Relaxed structures: Cmce BaB2Se6(001) on F-43m DyNiSb(110)

2 cells of BaB2Se6(001) on 3 of DyNiSb(110), with [010] along [1-1-2]; the film is strained by +0.1% and −3.4% in the plane and +1.0% along its normal. The learned potential PET-MAD placed the film on the substrate, for up to three pairs of terminations. DFT then relaxed up to 6 Å on each side of the interface, with the rest of the substrate held and the rest of the film rigid, and the same atoms of each slab alone.

The interface (16 B, 8 Ba, 30 Dy, 30 Ni, 30 Sb and 48 Se atoms), relaxed in r2SCAN+rVV10:
162
Lattice="4.4503 6.2937 0 -8.9006 6.2937 0 0 0 56" pbc="T T F"
Sb -6.675 6.357 7.443
Sb -2.225 6.357 7.443
Sb 2.225 6.357 7.443
Dy -2.228 3.194 7.502
Dy 2.222 3.194 7.502
Dy -2.228 9.488 7.502
Ni -0.004 1.507 7.695
Ni -4.454 7.801 7.695
Ni -0.003 7.801 7.695
Sb -4.452 3.159 9.734
Sb -0.002 3.159 9.734
Sb -4.452 9.453 9.734
Ni -2.225 4.696 9.752
Ni 2.225 4.696 9.752
Dy -4.45 6.29 9.758
Dy 0 6.29 9.758
Ni -2.225 10.99 9.752
Dy -4.45 12.584 9.758
Ni 0 1.573 11.988
Dy -2.225 3.147 11.988
Dy 2.225 3.147 11.988
Sb -6.675 6.294 11.988
Sb -2.225 6.294 11.988
Sb 2.225 6.294 11.988
Ni -4.45 7.867 11.988
Ni 0 7.867 11.988
Dy -2.225 9.441 11.988
Dy 0 0 14.213
Sb -4.45 3.147 14.213
Sb 0 3.147 14.213
Ni -6.675 4.72 14.213
Ni -2.225 4.72 14.213
Ni 2.225 4.72 14.213
Dy -4.45 6.294 14.213
Dy 0 6.294 14.213
Sb -4.45 9.441 14.213
Ni 0 1.573 16.438
Dy -2.225 3.147 16.438
Dy 2.225 3.147 16.438
Sb -6.675 6.294 16.438
Sb -2.225 6.294 16.438
Sb 2.225 6.294 16.438
Ni -4.45 7.867 16.438
Ni 0 7.867 16.438
Dy -2.225 9.441 16.438
Dy 0 0 18.663
Sb -4.45 3.147 18.663
Sb 0 3.147 18.663
Ni -6.675 4.72 18.663
Ni -2.225 4.72 18.663
Ni 2.225 4.72 18.663
Dy -4.45 6.294 18.663
Dy 0 6.294 18.663
Sb -4.45 9.441 18.663
Ni 0 1.573 20.889
Dy -2.225 3.147 20.889
Dy 2.225 3.147 20.889
Sb -6.675 6.294 20.889
Sb -2.225 6.294 20.889
Sb 2.225 6.294 20.889
Ni -4.45 7.867 20.889
Ni 0 7.867 20.889
Dy -2.225 9.441 20.889
Sb 0.012 3.135 23.081
Ni -6.684 4.728 23.087
Ni -2.214 4.732 23.084
Ni 2.212 4.72 23.117
Dy -4.445 6.29 23.118
Dy 0.007 6.29 23.146
Dy 4.421 6.281 23.129
Sb -4.474 9.438 23.087
Sb 0.005 9.432 23.095
Ni 0.005 1.544 25.343
Dy -2.181 3.116 25.26
Sb -6.706 6.282 25.314
Ni -4.478 7.895 25.29
Dy -2.236 9.387 25.264
Dy 2.196 3.157 25.351
Sb -2.218 6.295 25.359
Ni 0.004 7.818 25.422
Sb 2.193 6.295 25.465
Sb -4.423 3.329 27.334
Ni -2.21 4.725 27.366
Sb -4.426 9.617 27.416
Ni -2.202 10.927 27.43
Sb -0.028 3.228 27.501
Ni 2.249 4.707 27.639
Dy -4.589 6.477 27.619
Dy 0.045 0.138 27.713
Dy -0.077 6.327 27.935
Se -6.672 5.981 29.422
Se -2.771 5.715 29.462
Se 0.886 8.528 29.652
Se 2.994 5.54 29.966
Se -4.831 8.629 30.328
Se 0.187 4.73 30.531
B -3.179 4.123 30.707
B -5.02 10.431 31.295
B -6.167 5.539 31.383
B 1.596 5.625 31.698
Ba 0.228 1.662 31.829
Ba -1.972 7.74 31.888
Se -4.785 4.162 31.951
Se -1.643 4.318 32.079
Se -5.493 7.269 32.323
Se -3.403 11.142 32.395
Se 1.326 7.385 32.48
Se 2.462 4.152 32.825
Se -0.075 0.792 35.216
Se -2.3 7.086 35.216
Se -0.648 3.897 35.705
Se -5.814 7.561 35.697
Se 0.861 7.561 35.697
Se -2.874 10.191 35.705
B -0.614 2.139 36.698
Ba -4.053 4.568 36.681
Ba 2.622 4.568 36.681
B -7.498 7.005 36.67
B -0.823 7.005 36.67
B -2.839 8.432 36.698
Se -0.781 5.244 37.656
Se -4.524 7.875 37.669
Se 2.152 7.875 37.669
Se -3.006 11.537 37.656
Se 0.862 2.052 38.156
Se -1.363 8.346 38.156
Se -3.594 5.196 40.408
Se 3.081 5.196 40.408
Se -0.077 4.734 40.894
Se -5.22 8.386 40.907
Se 1.455 8.386 40.907
Se -2.302 11.027 40.894
Ba 0.398 1.417 41.876
B -3.048 3.855 41.892
B -5.066 5.284 41.869
B 1.609 5.284 41.869
Ba -1.827 7.71 41.876
B -5.273 10.149 41.892
Se -1.367 4.417 42.867
Se -5.096 7.043 42.863
Se 1.579 7.043 42.863
Se -3.593 10.71 42.867
Se -4.525 3.931 43.344
Se 2.15 3.931 43.344
Se 0.038 0.953 45.56
Se -2.187 7.246 45.56
Se -0.748 4.008 46.145
Se -5.719 7.512 46.143
Se 0.956 7.512 46.143
Se -2.974 10.302 46.145
Ba -4.038 4.617 46.778
Ba 2.637 4.617 46.778
B -0.566 2.23 47.092
B -7.458 7.103 47.09
B -0.782 7.103 47.09
B -2.791 8.524 47.092
Se -0.917 5.356 48.096
Se -4.395 7.817 48.092
Se 2.28 7.817 48.092
Se -3.142 11.65 48.096
Se 0.933 2.215 48.499
Se -1.293 8.509 48.499

The strained slab of Cmce BaB2Se6(001) alone (16 B, 8 Ba and 48 Se atoms), relaxed in r2SCAN+rVV10:
72
Lattice="4.4503 6.2937 0 -8.9006 6.2937 0 0 0 32" pbc="T T F"
Se -3.587 5.254 6.804
Se 3.087 5.255 6.803
Se -0.028 4.57 7.191
Se -5.418 8.383 7.191
Se 1.255 8.382 7.19
Se -2.253 10.865 7.192
B -3.088 3.837 8.205
B -5.089 5.253 8.206
B 1.585 5.253 8.205
B -5.313 10.132 8.206
Ba 0.332 1.361 8.486
Ba -1.893 7.655 8.486
Se -1.348 4.265 9.145
Se -5.267 7.036 9.146
Se 1.407 7.036 9.145
Se -3.573 10.559 9.146
Se -4.508 3.95 9.731
Se 2.166 3.951 9.731
Se -0.148 0.678 11.934
Se -2.374 6.972 11.934
Se -0.722 3.784 12.423
Se -5.888 7.447 12.415
Se 0.787 7.447 12.415
Se -2.948 10.077 12.423
B -0.688 2.025 13.416
Ba -4.127 4.454 13.399
Ba 2.548 4.454 13.399
B -7.572 6.891 13.388
B -0.897 6.891 13.388
B -2.913 8.319 13.416
Se -0.855 5.13 14.374
Se -4.598 7.761 14.386
Se 2.078 7.761 14.386
Se -3.08 11.424 14.374
Se 0.788 1.938 14.874
Se -1.437 8.232 14.874
Se -3.668 5.082 17.126
Se 3.007 5.082 17.126
Se -0.151 4.62 17.612
Se -5.294 8.273 17.625
Se 1.381 8.273 17.625
Se -2.376 10.914 17.612
Ba 0.324 1.303 18.594
B -3.122 3.741 18.609
B -5.14 5.17 18.587
B 1.535 5.17 18.587
Ba -1.901 7.596 18.594
B -5.347 10.035 18.609
Se -1.442 4.303 19.585
Se -5.17 6.929 19.581
Se 1.505 6.929 19.581
Se -3.667 10.597 19.585
Se -4.599 3.817 20.062
Se 2.076 3.817 20.062
Se -0.036 0.839 22.277
Se -2.261 7.133 22.277
Se -0.822 3.894 22.863
Se -5.793 7.399 22.86
Se 0.882 7.399 22.86
Se -3.048 10.188 22.863
Ba -4.112 4.503 23.495
Ba 2.563 4.503 23.495
B -0.64 2.116 23.81
B -7.532 6.99 23.807
B -0.856 6.99 23.807
B -2.865 8.41 23.81
Se -0.991 5.242 24.814
Se -4.469 7.703 24.81
Se 2.206 7.703 24.81
Se -3.216 11.536 24.814
Se 0.858 2.102 25.217
Se -1.367 8.395 25.217
